Relaxed surfaces of C16Ca4Hg2TlK (P3m1)

Miller indices refer to the conventional cell with roughly a = 5.0 Å, c = 18.2 Å. A slab's termination, or an adsorbate's site, needn't be the most stable one. Unless it was free, the lattice is the bulk crystal's, which may come from another functional.

A (0001) slab (16 C, 4 Ca, 2 Hg, 1 K and 1 Tl atoms), relaxed in r2SCAN+rVV10 with the first 12 atoms held:
24
Lattice="4.9491 0 0 -2.4746 4.2861 0 0 0 31.4" pbc="T T F"
Ca 0 0 12.806
Hg 2.475 1.429 14.495
Hg 0 2.857 14.501
Ca 0 0 16.206
C 1.243 0.718 18.509
C 3.706 0.718 18.509
C 0 1.436 18.505
C 2.475 1.429 18.5
C 0 2.857 18.492
C 2.475 2.851 18.509
C -1.231 3.568 18.505
C 1.231 3.568 18.505
K 0 0 7.775
C 1.241 0.716 10.476
C 3.709 0.716 10.476
C 0 1.433 10.476
C 2.475 1.429 10.484
C 0 2.857 10.484
C 2.475 2.854 10.476
C -1.234 3.57 10.476
C 1.234 3.57 10.476
Ca 0 0 20.871
Tl 0 2.857 22.426
Ca 2.475 1.429 23.745

A (01-13) slab (64 C, 16 Ca, 8 Hg, 4 K and 4 Tl atoms), relaxed in r2SCAN+rVV10 with the first 36 atoms held:
96
Lattice="4.9491 0 0 -2.4746 22.6769 0 0 0 29.5173" pbc="T T F"
C 1.241 0.47 12.326
C 3.708 0.47 12.326
C 0 0.876 12.917
C 2.475 0.885 12.905
Ca 0 13.473 12.912
C 0 10.716 13.067
C 2.475 10.716 13.076
Tl 2.475 15.643 13.153
K 2.475 20.512 13.27
C 1.243 11.126 13.656
C 3.706 11.126 13.656
Ca 0 17.363 13.703
Ca 2.475 4.405 13.951
C 0 1.693 14.083
C 2.475 1.682 14.086
Hg 0 6.612 14.166
C 1.234 2.087 14.676
C 3.716 2.087 14.676
C -1.243 11.937 14.841
C 1.243 11.937 14.841
Hg 2.475 7.416 15.347
C 0 12.347 15.43
C 2.475 12.329 15.434
Ca 0 9.636 15.553
C 1.233 2.901 15.856
C 3.716 2.901 15.856
C 0 3.316 16.435
C 2.475 3.306 16.447
Ca 2.475 15.903 16.443
C 0 13.146 16.606
C 2.475 13.146 16.598
Tl 0 18.074 16.683
K 2.475 0.265 16.801
C -1.231 13.557 17.187
C 1.231 13.557 17.187
Ca 2.475 19.794 17.234
K 0 18.651 7.484
Ca 0 4.375 7.807
Hg 2.475 2.199 8.166
C 1.24 6.196 8.624
C 3.709 6.196 8.624
C 0 6.82 8.976
C 2.475 6.813 8.959
C -1.244 19.889 9.566
C 1.244 19.889 9.566
C 2.475 8.04 9.742
C 0 8.014 9.793
C 0 20.501 9.908
C 2.475 20.535 9.893
Ca 2.475 14.035 10.083
C 1.235 8.569 10.228
C 3.714 8.569 10.228
Ca 2.475 17.924 10.294
Ca 0 1.879 10.407
Hg 2.475 3.992 10.598
Tl 0 15.805 10.749
C 0 21.705 10.733
C 2.475 21.733 10.72
C -1.232 22.228 11.22
C 1.232 22.228 11.22
C 1.236 9.52 11.3
C 3.714 9.52 11.3
Hg 0 4.859 11.855
C 0 9.917 11.883
C 2.475 9.939 11.876
Ca 2.475 7.236 12.176
Ca 0 6.833 17.343
C 0 4.121 17.612
C 2.475 4.131 17.612
Hg 2.475 9.185 17.639
C 1.241 4.544 18.185
C 3.709 4.544 18.185
C -1.232 14.526 18.266
C 1.232 14.526 18.266
C 0 15.136 18.632
C 2.475 15.127 18.691
Hg 0 10.068 18.844
C 0 16.536 18.996
C 2.475 16.552 19.008
C -1.238 17.272 19.025
C 1.238 17.272 19.025
Ca 2.475 12.177 19.084
C 1.241 5.488 19.271
C 3.708 5.488 19.271
Tl 2.475 21.89 19.64
C 2.475 6.024 19.728
C 0 6.002 19.775
Ca 0 19.138 19.96
K 0 2.928 20.384
C 0 7.197 20.613
C 2.475 7.182 20.599
C 1.236 7.793 20.975
C 3.713 7.793 20.975
Hg 0 11.796 21.314
Ca 0 22.486 21.427
Ca 2.475 9.641 21.736

A (10-17) slab (80 C, 20 Ca, 10 Hg, 5 K and 5 Tl atoms), relaxed in r2SCAN+rVV10 with the first 42 atoms held:
120
Lattice="4.9491 0 0 2.4746 35.342 0 0 0 26.712" pbc="T T F"
C 2.475 6.701 11.576
C 4.949 6.698 11.558
C 2.475 26.889 11.559
C 4.949 26.9 11.569
Ca 2.475 15.473 12.136
C 2.475 5.489 12.32
C 4.949 5.498 12.321
C 2.475 25.686 12.322
C 4.949 25.684 12.311
C 1.243 4.891 12.704
C 3.706 4.891 12.704
Tl 2.475 12.463 12.709
C 3.708 25.075 12.689
C 6.19 25.075 12.689
Hg 2.475 32.654 12.701
Ca 2.475 9.164 12.817
Ca 2.475 29.332 12.772
K 2.475 19.399 13.036
C 3.708 23.859 13.447
C 6.19 23.859 13.447
Ca 4.949 34.768 13.393
C 1.243 3.67 13.459
C 3.706 3.67 13.459
Hg 4.949 31.438 13.451
C 2.475 3.06 13.824
C 4.949 3.063 13.842
C 2.475 23.262 13.835
C 4.949 23.251 13.825
Ca 4.949 11.834 14.401
C 2.475 1.86 14.586
C 4.949 1.851 14.585
C 2.475 22.046 14.576
C 4.949 22.048 14.588
C 1.231 1.252 14.969
C 3.718 1.252 14.969
Tl 4.949 8.825 14.974
C 3.716 21.437 14.954
C 6.183 21.437 14.954
Ca 4.949 25.694 15.038
Hg 4.949 29.015 14.966
Ca 4.949 5.526 15.082
K 4.949 15.76 15.301
Ca 3.855 14.698 7.087
C 4.987 12.915 8.028
Ca 3.611 35.211 8.03
C 2.497 12.953 8.087
C 2.446 33.17 8.143
C 4.917 33.164 8.09
C 1.268 12.258 8.293
C 3.734 12.266 8.315
C 3.686 32.464 8.328
C 6.162 32.484 8.306
Hg 4.974 4.828 8.436
K 2.443 26.536 8.587
Ca 2.499 6.606 8.927
C 1.26 10.944 8.903
C 3.725 10.944 8.913
C 3.692 31.126 8.9
C 6.17 31.135 8.882
Hg 2.503 3.473 9.106
Tl 1.555 15.246 9.066
C 4.966 10.319 9.245
C 2.457 30.518 9.249
C 4.936 30.502 9.226
C 2.49 10.33 9.26
Ca 4.567 17.656 9.64
Tl 2.079 19.844 9.767
C 2.485 9.108 9.999
C 4.96 9.103 9.991
C 2.463 29.286 9.981
C 4.94 29.288 9.987
C 1.24 8.505 10.386
C 3.727 8.508 10.388
C 3.707 28.686 10.368
C 6.175 28.684 10.368
Hg 2.57 1.048 10.616
Ca 4.92 12.767 10.624
Ca 5.017 32.906 10.579
K 4.705 22.596 10.785
Ca 4.994 3.009 11.12
C 1.232 7.299 11.178
C 3.72 7.301 11.181
C 3.713 27.486 11.162
C 6.181 27.486 11.164
Hg 2.541 35.117 11.289
Hg 2.505 27.684 15.531
Ca 2.521 31.197 15.584
C 3.715 20.238 15.749
C 6.183 20.238 15.75
C 1.228 0.065 15.777
C 3.709 0.063 15.777
C 2.475 19.641 16.137
C 4.949 19.645 16.143
C 2.468 34.804 16.158
C 4.94 34.808 16.168
Tl 2.477 6.702 16.537
Ca 2.479 3.37 16.632
Ca 2.482 9.843 16.651
C 2.475 18.419 16.886
C 4.948 18.423 16.887
C 2.464 33.596 16.925
C 4.934 33.58 16.899
Hg 2.475 25.267 17.045
C 3.711 17.8 17.236
C 6.187 17.806 17.237
Ca 2.478 22.16 17.249
C 3.698 32.962 17.268
C 6.169 32.972 17.253
Hg 4.95 23.936 17.747
C 6.163 31.639 17.833
C 1.238 16.498 17.872
C 3.71 16.49 17.871
C 3.691 31.618 17.851
C 4.925 30.93 18.021
C 2.476 15.819 18.143
C 2.447 30.941 18.077
C 4.948 15.828 18.156
Ca 6.099 28.894 18.162
Ca 4.953 7.235 18.274
K 1.233 13.62 19.156

A (0001) slab (16 C, 4 Ca, 2 Hg, 1 K and 1 Tl atoms), relaxed in r2SCAN+rVV10 with the first 10 atoms held:
24
Lattice="4.9491 0 0 -2.4746 4.2861 0 0 0 31.5338" pbc="T T F"
Ca 0 0 13.501
C 1.243 0.718 15.804
C 3.706 0.718 15.804
C 0 1.436 15.8
C 2.475 1.429 15.795
C 0 2.857 15.787
C 2.475 2.851 15.804
C -1.231 3.568 15.8
C 1.231 3.568 15.8
Ca 0 0 18.158
C 1.239 0.716 7.709
C 3.71 0.716 7.709
C 0 1.431 7.709
C 2.475 1.429 7.735
C 0 2.857 7.735
C 2.475 2.855 7.709
C -1.235 3.571 7.709
C 1.235 3.571 7.709
Ca 0 0 10.09
Hg 2.475 1.429 11.773
Hg 0 2.857 11.779
Tl 0 2.857 19.772
Ca 2.475 1.429 20.942
K 0 0 23.843

A (10-10) slab (80 C, 20 Ca, 10 Hg, 5 K and 5 Tl atoms), relaxed in r2SCAN+rVV10 with the first 24 atoms held:
120
Lattice="4.9491 0 0 0 18.679 0 0 0 36.2738" pbc="T T F"
C 1.241 0.078 16.352
C 3.708 0.078 16.352
C 1.243 8.097 16.353
C 3.706 8.097 16.353
C 0 0.077 17.069
C 2.475 0.091 17.064
Hg 2.475 4.093 17.064
C 0 8.101 17.071
C 2.475 8.084 17.064
Tl 2.475 12.107 17.064
C 0 0.089 18.493
C 2.475 0.078 18.489
Hg 0 4.086 18.493
C 0 8.092 18.493
C 2.475 8.097 18.486
Ca 0 13.212 18.493
C 1.234 0.077 19.205
C 3.716 0.077 19.205
C 1.231 8.101 19.204
C 3.718 8.101 19.204
Ca 2.475 2.398 19.922
Ca 2.475 5.798 19.922
Ca 2.475 10.455 19.922
K 2.475 16.051 19.922
Tl 2.475 12.337 6.914
Hg 2.475 4.47 8.833
C 1.249 11.279 8.876
C 3.7 11.279 8.876
Ca 0 13.606 8.879
C 1.236 15.785 8.904
C 3.713 15.785 8.904
C 2.475 10.608 9.198
C 0 10.686 9.243
C 2.475 16.439 9.199
C 0 16.431 9.254
Hg 0 4.053 10.077
C 2.475 17.591 10.115
C 2.475 9.509 10.151
C 0 9.6 10.215
C 0 17.558 10.17
C 1.239 17.989 10.727
C 3.71 17.989 10.727
C 1.233 9.156 10.776
C 3.716 9.156 10.776
Ca 2.475 2.287 11.441
Ca 2.475 11.683 11.404
Ca 2.475 6.019 11.668
K 2.475 15.578 11.884
C 1.233 8.567 12.086
C 3.716 8.567 12.086
C 1.236 18.519 12.069
C 3.713 18.519 12.069
C 0 8.38 12.773
C 2.475 8.388 12.783
Tl 0 13.184 12.822
C 0 18.664 12.766
C 2.475 18.65 12.776
Hg 0 4.047 12.877
C 0 0.093 14.195
C 2.475 0.111 14.2
C 0 8.173 14.192
C 2.475 8.16 14.192
Hg 2.475 4.138 14.252
Ca 2.475 13.447 14.557
C 1.239 0.101 14.91
C 3.71 0.101 14.91
C 1.241 8.134 14.909
C 3.708 8.134 14.909
Ca 0 10.566 15.484
Ca 0 5.82 15.628
Ca 0 2.399 15.677
K 0 16.116 15.715
C 1.234 0.059 20.639
C 3.715 0.059 20.639
C 1.232 8.121 20.639
C 3.717 8.121 20.639
C 2.475 0.045 21.349
C 0 0.057 21.347
C 0 8.129 21.345
Hg 0 4.104 21.382
C 2.475 8.136 21.35
Tl 0 12.046 21.444
C 0 0.027 22.769
C 2.475 0.03 22.775
Hg 2.475 4.105 22.838
C 0 8.182 22.763
C 2.475 8.166 22.775
Ca 2.475 13.135 22.96
C 1.239 0.026 23.479
C 3.71 0.026 23.479
C 1.24 8.193 23.477
C 3.709 8.193 23.477
Ca 0 5.863 24.178
Ca 0 2.457 24.323
Ca 0 10.6 24.518
K 0 15.981 24.678
C 1.239 0.094 24.912
C 3.71 0.094 24.912
C 1.24 8.172 24.909
C 3.709 8.172 24.909
C 0 0.164 25.631
C 2.475 0.179 25.605
C 2.475 8.146 25.602
C 0 8.158 25.639
Hg 2.475 4.261 25.74
Tl 2.475 12.424 26.09
C 2.475 0.415 27.032
C 2.475 8.157 27.028
C 0 0.437 27.069
C 0 8.157 27.094
Hg 0 4.395 27.399
C 1.243 0.595 27.744
C 3.707 0.595 27.744
Ca 0 13.264 27.68
C 1.248 8.171 27.784
C 3.701 8.171 27.784
Ca 2.475 2.455 28.582
Ca 2.475 6.244 28.629
Ca 2.475 10.075 28.603
K 2.475 17.22 29.159

A (11-21) slab (80 C, 20 Ca, 10 Hg, 5 K and 5 Tl atoms), relaxed in r2SCAN+rVV10 with the first 46 atoms held:
120
Lattice="8.5722 0 0 4.2861 18.8422 0 0 0 28.8699" pbc="T T F"
Ca 8.572 5.097 12.207
C 2.857 7.364 12.508
C 5.715 7.372 12.509
C 7.137 7.381 12.51
C 10.008 7.377 12.509
C 5.003 18.106 12.686
C 7.856 18.107 12.679
C 9.289 18.107 12.679
C 12.142 18.106 12.686
Ca 8.572 9.715 12.819
Tl 2.857 11.352 13.036
Ca 5.715 12.447 13.181
K 8.572 15.262 13.554
C 3.568 7.215 13.73
C 5.004 7.219 13.73
C 7.854 7.213 13.742
C 9.29 7.217 13.742
C 7.139 17.944 13.909
C 10.005 17.944 13.909
C 5.715 17.955 13.911
C 11.43 17.958 13.911
Ca 4.286 1.402 14.214
Hg 1.429 3.076 14.436
Hg 7.143 3.082 14.437
Ca 4.286 4.772 14.66
C 7.143 7.039 14.961
C 10.001 7.047 14.962
C 2.851 7.056 14.963
C 5.722 7.052 14.962
C 5.003 17.782 15.132
C 7.856 17.781 15.14
C 9.289 17.781 15.139
C 12.142 17.782 15.132
Ca 4.286 9.39 15.272
Tl 7.143 11.027 15.489
Ca 10.001 12.122 15.634
K 4.286 14.937 16.007
C 3.568 6.888 16.195
C 5.004 6.892 16.195
C 7.854 6.89 16.183
C 9.29 6.894 16.184
C 5.719 17.619 16.362
C 7.143 17.633 16.364
C 10.001 17.63 16.364
C 11.425 17.619 16.362
Ca 8.572 1.077 16.667
K 8.872 18.248 6.822
C 0.612 0.399 8.027
C 7.953 0.505 8.047
C 1.516 0.023 9.049
C 7.959 7.914 8.983
C 9.19 7.94 8.981
C 7.19 18.833 9.009
C 7.061 0.196 9.109
C 5.68 0.278 9.117
Ca 4.226 6.004 9.216
Ca 4.125 2.132 9.276
Hg 1.394 4.04 9.344
Hg 6.934 4.027 9.317
K 6.219 15.718 9.829
C 5.675 7.731 10.033
C 2.899 7.818 10.047
C 7.059 7.73 10.051
C 10.087 7.777 10.058
Ca 4.367 9.788 10.077
C 4.996 18.535 10.238
C 7.851 18.535 10.232
C 12.142 18.576 10.25
C 9.301 18.624 10.262
Tl 6.94 11.952 10.401
Ca 9.929 12.818 10.836
C 5.01 7.547 11.283
C 7.857 7.548 11.265
C 3.562 7.571 11.286
C 9.289 7.561 11.267
C 5.718 18.289 11.461
C 7.145 18.31 11.459
C 10.003 18.342 11.471
C 11.424 18.323 11.47
Ca 8.591 1.746 11.85
Hg 5.697 3.426 11.938
Hg 2.822 3.454 11.929
Hg 2.861 2.762 16.941
Hg 5.733 2.786 16.978
Ca 8.525 4.486 17.022
C 2.853 6.668 17.405
C 10.011 6.672 17.407
C 5.713 6.753 17.418
C 7.128 6.775 17.418
Ca 8.733 9.056 17.477
C 12.144 17.545 17.609
C 5.001 17.558 17.61
C 7.847 17.62 17.606
C 9.297 17.585 17.609
Ca 5.752 12.164 17.93
Tl 3.109 10.473 18.179
C 3.559 6.491 18.632
C 9.28 6.519 18.65
C 4.999 6.637 18.651
C 7.85 6.601 18.661
C 5.799 17.726 18.829
C 11.343 17.658 18.834
C 7.179 17.793 18.842
C 9.962 17.67 18.856
Ca 4.371 0.795 19.306
Hg 7.285 2.674 19.547
Hg 1.711 2.722 19.668
Ca 9.316 11.777 19.685
Tl 6.48 9.869 19.795
C 2.887 6.203 19.861
C 1.5 6.274 19.856
C 7.053 6.535 19.888
C 5.661 6.644 19.919
C 4.903 17.833 19.92
C 12.243 17.794 19.918
Ca 4.538 4.491 20.127
K 8.429 15.952 20.407
Ca 3.904 8.211 20.574
C 9.177 6.191 20.943
C 7.952 6.34 20.953

A (10-13) slab (64 C, 16 Ca, 8 Hg, 4 K and 4 Tl atoms), relaxed in r2SCAN+rVV10 with the first 35 atoms held:
96
Lattice="4.9491 0 0 2.4746 22.6769 0 0 0 29.5191" pbc="T T F"
C 1.243 6.262 12.328
C 3.706 6.262 12.328
K 2.475 15.651 12.716
C 2.475 5.849 12.906
C 4.949 5.859 12.921
Ca 4.949 8.612 13.074
C 2.475 18.693 13.07
C 4.949 18.699 13.08
Ca 2.475 11.693 13.46
C 3.716 18.286 13.66
C 6.183 18.286 13.66
Ca 2.475 2.345 13.964
C 4.949 5.045 14.087
C 2.475 5.053 14.085
Hg 4.949 0.131 14.174
C 1.231 4.649 14.678
C 3.718 4.649 14.678
C 3.716 17.474 14.841
C 6.183 17.474 14.841
Tl 2.475 9.163 15.187
Hg 4.949 21.992 15.347
C 2.475 17.067 15.431
C 4.949 17.082 15.435
Ca 2.475 19.792 15.566
C 1.231 3.832 15.858
C 3.718 3.832 15.858
K 4.949 13.221 16.247
C 4.949 3.418 16.437
C 2.475 3.428 16.452
Ca 2.475 6.182 16.604
C 2.475 16.269 16.611
C 4.949 16.263 16.601
Ca 4.949 9.262 16.991
C 3.708 15.856 17.19
C 6.19 15.856 17.19
Ca 4.949 2.284 7.765
Hg 2.474 4.452 8.212
C 1.238 0.412 8.466
C 3.711 0.412 8.466
Tl 2.475 15.076 8.585
Ca 2.475 11.416 8.766
C 2.475 22.479 8.846
C 4.949 22.496 8.833
K 4.949 18.141 8.963
C 1.232 9.548 9.63
C 3.717 9.548 9.63
C 2.475 21.333 9.732
C 4.949 21.311 9.685
C 4.949 8.886 9.906
C 2.475 8.914 9.96
Ca 4.949 14.213 10.162
C 3.709 20.805 10.197
C 6.189 20.805 10.197
Ca 4.949 4.819 10.454
Hg 2.475 2.753 10.697
C 2.475 7.696 10.729
C 4.949 7.658 10.683
Tl 4.949 11.328 11.099
C 1.244 7.162 11.201
C 3.705 7.162 11.201
C 3.709 19.883 11.301
C 6.189 19.883 11.301
Hg 4.949 1.844 11.859
C 2.475 19.491 11.888
C 4.949 19.472 11.882
Ca 4.949 22.198 12.122
Ca 2.475 22.632 17.495
C 2.475 2.645 17.645
C 4.949 2.635 17.628
Hg 4.949 20.335 17.674
C 1.244 2.258 18.233
C 3.706 2.258 18.233
C 3.709 15.038 18.373
C 6.189 15.038 18.373
Tl 4.949 6.587 18.679
Hg 2.475 19.386 18.744
C 2.475 14.624 18.955
C 4.949 14.614 18.953
Ca 4.949 17.399 19.095
C 1.242 1.404 19.405
C 3.707 1.404 19.405
C 2.475 0.93 19.925
C 4.949 0.942 19.957
Ca 4.949 3.809 19.975
C 2.474 13.725 20.091
C 4.949 13.715 20.099
Ca 2.475 7.415 20.216
C 3.713 13.26 20.651
C 6.185 13.26 20.651
C 2.475 22.524 20.93
C 4.949 22.547 20.913
Hg 2.475 17.949 21.342
C 3.713 21.969 21.347
C 6.186 21.969 21.347
Ca 4.949 20.057 21.934
K 2.474 11.803 22.532
